Relaxed surfaces of Ge3AsTe4 (Imm2)

Miller indices refer to the conventional cell with roughly a = 6.0 Å, b = 11.8 Å, c = 6.0 Å. A slab's termination, or an adsorbate's site, needn't be the most stable one. Unless it was free, the lattice is the bulk crystal's, which may come from another functional.

A (141) slab (5 As, 15 Ge and 20 Te atoms), relaxed in r2SCAN+rVV10 with the first 12 atoms held:
40
Lattice="8.4078 0 0 4.1605 10.2709 0 0 0 26.2862" pbc="T T F"
Ge 2.074 3.427 11.909
Ge 6.278 3.43 11.912
Te 6.393 8.452 11.989
Te 10.545 8.495 11.959
Ge 8.374 6.84 13.12
Te 4.324 1.594 13.192
Te 8.527 1.599 13.199
As 4.243 6.78 13.163
Ge 6.257 10.259 14.327
Ge 10.461 10.257 14.323
Te 2.211 5.011 14.403
Te 6.363 5.054 14.374
Te 2.122 5.239 7.2
Te 6.442 5.228 7.191
As 8.464 3.85 8.074
Ge 4.216 3.723 8.305
Te 4.248 8.56 8.271
Te 8.471 8.641 8.304
Ge 6.322 7.051 9.343
Ge 10.542 7.071 9.346
Te 2.201 1.655 9.486
Te 6.402 1.678 9.578
As 4.259 0.142 10.34
Ge 4.212 10.213 10.484
Te 4.285 5.058 10.761
Te 8.457 5.111 10.884
Ge 4.131 3.354 15.494
As 8.603 3.119 15.635
Te 4.261 8.464 15.803
Te 8.521 8.536 15.921
Ge 6.3 6.678 16.623
Te 2.151 1.636 16.822
Te 6.494 1.653 16.798
Ge 10.513 6.896 16.924
Te 8.549 4.849 18.126
Ge 11.806 9.857 18.127
Te 4.382 4.905 18.178
As 9.585 8.755 18.386
Ge 2.242 3.3 19.008
Ge 6.432 3.294 19.046

A (141) slab (8 As, 24 Ge and 32 Te atoms), relaxed in r2SCAN+rVV10 with the first 12 atoms held:
64
Lattice="8.4078 0 0 4.1605 10.2709 0 0 0 33.5299" pbc="T T F"
Ge 4.192 3.398 15.535
As 8.469 3.339 15.577
Te 4.302 8.424 15.607
Te 8.506 8.429 15.614
Ge 6.278 6.816 16.738
Ge 10.482 6.818 16.742
Te 2.181 1.612 16.788
Te 6.437 1.57 16.818
Ge 4.17 10.228 17.95
Te 4.324 4.988 18.028
Te 8.527 4.983 18.022
As 8.447 10.168 17.992
Te 10.549 5.345 7.118
Te 6.443 5.351 7.132
As 8.486 4.015 8.134
Ge 4.273 3.803 8.225
Te 4.272 8.663 8.255
Te 8.471 8.719 8.303
Ge 6.352 7.147 9.296
Ge 10.582 7.147 9.271
Te 2.216 1.657 9.477
Te 6.39 1.656 9.47
As 4.313 0.028 10.496
Ge 0.084 0.076 10.47
Te 4.281 5.077 10.666
Te 8.485 5.108 10.709
Ge 2.18 3.403 11.644
Ge 6.34 3.408 11.65
Te 6.393 8.546 11.998
Te 10.53 8.553 11.967
Ge 8.437 7.011 12.986
Te 4.299 1.674 13.223
Te 8.505 1.696 13.295
As 4.283 6.707 13.347
Ge 6.342 0.023 14.147
Ge 2.162 0.051 14.224
Te 6.286 5.119 14.422
Te 2.245 5.087 14.457
Ge 6.323 3.32 19.05
Ge 2.135 3.391 19.211
Te 6.391 8.355 19.31
Te 10.628 8.388 19.299
As 4.221 6.78 20.282
Ge 8.388 6.593 20.371
Te 4.36 1.488 20.473
Te 8.574 1.541 20.482
Ge 6.315 10.189 21.529
Ge 10.552 10.176 21.527
Te 2.223 4.896 21.667
Te 6.479 5.011 21.828
As 8.639 3.195 22.939
Ge 4.122 3.255 22.893
Te 4.306 8.36 23.003
Te 8.585 8.425 23.074
Te 6.533 1.559 24.025
Ge 6.399 6.716 23.953
Te 2.199 1.535 24.099
Ge 10.552 6.798 24.184
Ge 11.813 9.735 25.328
Te 8.605 4.737 25.404
Te 4.407 4.766 25.429
As 9.581 8.667 25.573
Ge 6.47 3.148 26.288
Ge 2.289 3.15 26.301

A (111) slab (6 As, 18 Ge and 24 Te atoms), relaxed in r2SCAN+rVV10 with the first 20 atoms held:
48
Lattice="8.4078 0 0 4.1822 12.5251 0 0 0 26.1415" pbc="T T F"
Ge 2.086 4.891 11.09
Ge 6.29 4.887 11.091
Te 4.041 11.201 11.217
Te 8.245 11.194 11.22
Ge 4.173 8.375 12.085
Te 6.205 2.139 12.16
Te 1.949 2.157 12.209
As 8.303 8.399 12.154
Ge 6.268 11.855 13.071
Ge 10.472 11.86 13.07
Te 4.041 5.636 13.2
Te 8.245 5.644 13.197
As 4.099 2.842 14.134
Ge 8.377 2.818 14.065
Te 6.184 9.107 14.14
Te 10.335 9.125 14.189
Ge 6.268 6.302 15.05
Ge 10.472 6.298 15.051
Te 4.041 0.087 15.177
Te 8.245 0.079 15.18
Te 4.095 9.858 7.206
Te 8.153 9.957 7.155
Ge 6.166 3.482 7.523
Ge 7.432 7.406 7.667
As 4.85 7.458 7.789
Te 1.941 0.841 8.231
Te 6.251 0.857 8.236
Ge 6.203 10.736 8.946
Ge 10.342 10.223 9.001
Te 4.043 4.213 9.165
Te 8.255 4.159 9.169
Ge 4.135 1.534 10.044
As 8.386 1.458 9.978
Te 6.196 7.713 10.125
Te 10.311 7.728 10.267
Te 2.029 3.506 16.001
Te 6.092 3.568 15.962
Ge 8.251 9.839 16.282
As 4.199 9.776 16.561
Ge 1.958 0.747 16.893
Ge 6.186 0.516 17.002
Te 8.161 6.878 17.173
Te 3.945 6.975 17.313
Te 10.425 10.452 18.045
Ge 4.965 4.479 18.209
Te 6.1 10.559 18.185
Ge 6.136 7.485 18.887
As 7.167 5.215 19.072
